Relaxed structures: CaMnCl6

Sheets with different numbers of (001) layers were taken from layered CaMnCl6, stacked as in the bulk. Indices refer to the conventional cell of the ordered crystal (C2). Each sheet stands free in vacuum, and its atoms and in-plane lattice relaxed.

A sheet of CaMnCl6 (C2), 1 layer, spin-polarized, relaxed in r2SCAN+rVV10:
8
Lattice="6.4898 0 0 -3.2449 5.6203 0 0 0 15.81" pbc="T T F"
Cl -0.94 2.167 6.561
Cl 1.845 3.733 6.561
Cl -0.904 5.362 6.561
Ca 0 0.007 7.905
Mn 0 3.754 7.905
Cl 0.94 2.167 9.249
Cl -1.845 3.733 9.249
Cl 0.904 5.362 9.249

A sheet of CaMnCl6 (C2), 1 layer, spin-polarized, relaxed in rVV10:
8
Lattice="6.5096 0 0 -3.2548 5.6371 0 0 0 15.81" pbc="T T F"
Cl -0.952 2.166 6.543
Cl 1.862 3.741 6.543
Cl -0.909 5.39 6.543
Ca 0 0.007 7.905
Mn 0 3.766 7.905
Cl 0.952 2.166 9.267
Cl -1.862 3.741 9.267
Cl 0.909 5.39 9.267

A sheet of CaMnCl6 (C2), 2 layers, spin-polarized, relaxed in r2SCAN+rVV10:
16
Lattice="6.475 0 0 -3.2375 5.6164 0 0 0 21.4179" pbc="T T F"
Cl -0.821 2.114 6.524
Cl 1.847 3.848 6.562
Cl -0.989 5.319 6.559
Mn -0.009 3.749 7.876
Ca -0.009 0.018 8.056
Cl 1.016 2.22 9.246
Cl -1.871 3.591 9.171
Cl 0.795 5.41 9.264
Cl 3.234 2.22 12.172
Cl -0.354 3.591 12.247
Cl -3.02 5.41 12.154
Ca 4.259 0.018 13.362
Mn 4.259 3.749 13.542
Cl 5.071 2.114 14.894
Cl 2.403 3.848 14.856
Cl -1.236 5.319 14.859

A sheet of CaMnCl6 (C2), 2 layers, spin-polarized, relaxed in rVV10:
16
Lattice="6.4964 0 0 -3.2482 5.6286 0 0 0 21.4179" pbc="T T F"
Cl -0.796 2.094 6.529
Cl 1.863 3.889 6.573
Cl -1.018 5.334 6.578
Mn -0.009 3.756 7.897
Ca 6.484 0.017 8.134
Cl -1.89 3.556 9.198
Cl 1.055 2.231 9.286
Cl 0.777 5.448 9.319
Cl 3.209 2.231 12.132
Cl -3.009 5.448 12.099
Cl -0.342 3.556 12.22
Ca 4.276 0.017 13.284
Mn 4.273 3.756 13.521
Cl 2.401 3.889 14.845
Cl -1.214 5.334 14.84
Cl 5.06 2.094 14.889
